Relaxed surfaces of SnSe2O8 (P-3)

Miller indices refer to the conventional cell with roughly a = 5.0 Å, c = 7.0 Å. A slab's termination, or an adsorbate's site, needn't be the most stable one. Unless it was free, the lattice is the bulk crystal's, which may come from another functional.

A (10-10) slab (24 O, 6 Se and 3 Sn atoms), relaxed in r2SCAN+rVV10:
33
Lattice="4.9976 0 0 0 6.9998 0 0 0 28.5782" pbc="T T F"
O 4.392 5.232 6.902
Se 4.613 6.019 8.253
O 3.799 0.518 8.379
O 1.262 6.149 8.539
O 3.883 5.374 9.649
Sn 2.532 6.935 9.958
O 1.056 1.331 10.151
O 3.603 1.102 11.267
Se 0.087 1.862 11.411
O 4.977 3.437 11.38
O 1.765 5.84 11.502
O 0.74 1.225 12.816
O 2.486 3.573 12.833
Se 2.485 5.154 12.854
O 4.029 5.799 12.935
O 1.643 5.79 14.156
Sn 0 0 14.289
O 3.354 1.21 14.423
O 0.969 1.201 15.643
Se 2.513 1.846 15.725
O 2.512 3.426 15.745
O 4.258 5.775 15.762
O 3.233 1.16 17.076
O 0.021 3.563 17.199
Se 4.911 5.138 17.167
O 1.395 5.898 17.311
O 3.941 5.669 18.427
Sn 2.466 0.065 18.62
O 1.114 1.625 18.929
O 3.736 0.851 20.039
O 1.199 6.481 20.199
Se 0.384 0.981 20.325
O 0.605 1.768 21.676

A (10-10) slab (40 O, 10 Se and 5 Sn atoms), relaxed in r2SCAN+rVV10 with the first 21 atoms held:
55
Lattice="4.9976 0 0 0 6.9998 0 0 0 37.2342" pbc="T T F"
O 3.346 1.198 14.442
O 0.958 1.198 15.643
Se 2.499 1.85 15.732
O 2.499 3.43 15.732
O 4.304 5.802 15.796
O 3.192 1.198 17.11
O 0 3.57 17.174
Se 0 5.15 17.174
O 1.541 5.802 17.263
O 4.151 5.802 18.464
Sn 2.499 0 18.617
O 0.847 1.198 18.77
O 3.457 1.198 19.971
Se 0 1.85 20.06
O 0 3.43 20.06
O 1.805 5.802 20.124
O 0.694 1.198 21.438
O 2.499 3.57 21.502
Se 2.499 5.15 21.502
O 4.039 5.802 21.591
O 1.652 5.802 22.792
O 4.392 5.237 6.898
Se 4.613 6.023 8.25
O 3.799 0.523 8.379
O 1.262 6.152 8.536
O 3.883 5.377 9.645
Sn 2.532 6.936 9.956
O 1.058 1.334 10.152
O 3.604 1.096 11.27
Se 0.085 1.864 11.41
O 4.971 3.438 11.374
O 1.767 5.842 11.501
O 0.736 1.23 12.818
O 2.481 3.571 12.825
Se 2.484 5.151 12.852
O 4.03 5.79 12.944
O 1.642 5.788 14.152
Sn 4.996 0.002 14.287
Sn 0.001 6.998 22.947
O 3.356 1.212 23.082
O 0.967 1.21 24.29
Se 2.514 1.848 24.382
O 2.516 3.429 24.41
O 4.261 5.769 24.416
O 3.23 1.158 25.733
Se 4.912 5.136 25.824
O 0.026 3.562 25.86
O 1.393 5.903 25.964
O 3.94 5.666 27.083
Sn 2.466 0.063 27.278
O 1.115 1.623 27.589
O 3.736 0.848 28.698
O 1.198 6.477 28.855
Se 0.384 0.977 28.984
O 0.605 1.763 30.336
